Relaxed crystal structures

Lu2TaC2 (R-3m), relaxed in r2SCAN+rVV10:
{"group": "R-3m", "cell": {"a": 3.284, "c": 25.211}, "sites": [["Ta", "3a", 0, 0, 0], ["Lu", "6c", 0, 0, 0.2304], ["C", "6c", 0, 0, 0.3831]]}

Lu2TaC2 (P-3m1), relaxed in r2SCAN+rVV10:
{"group": "P-3m1", "cell": {"a": 3.293, "c": 8.29}, "sites": [["Ta", "1a", 0, 0, 0], ["C", "2d", "1/3", "2/3", 0.1511], ["Lu", "2d", "2/3", "1/3", 0.3128]]}

Ta2CSe2 (R-3m), relaxed in r2SCAN+rVV10:
{"group": "R-3m", "cell": {"a": 3.322, "c": 27.351}, "sites": [["Ta", "6c", 0, 0, 0.3753], ["C", "3a", 0, 0, 0], ["Se", "6c", 0, 0, 0.2266]]}
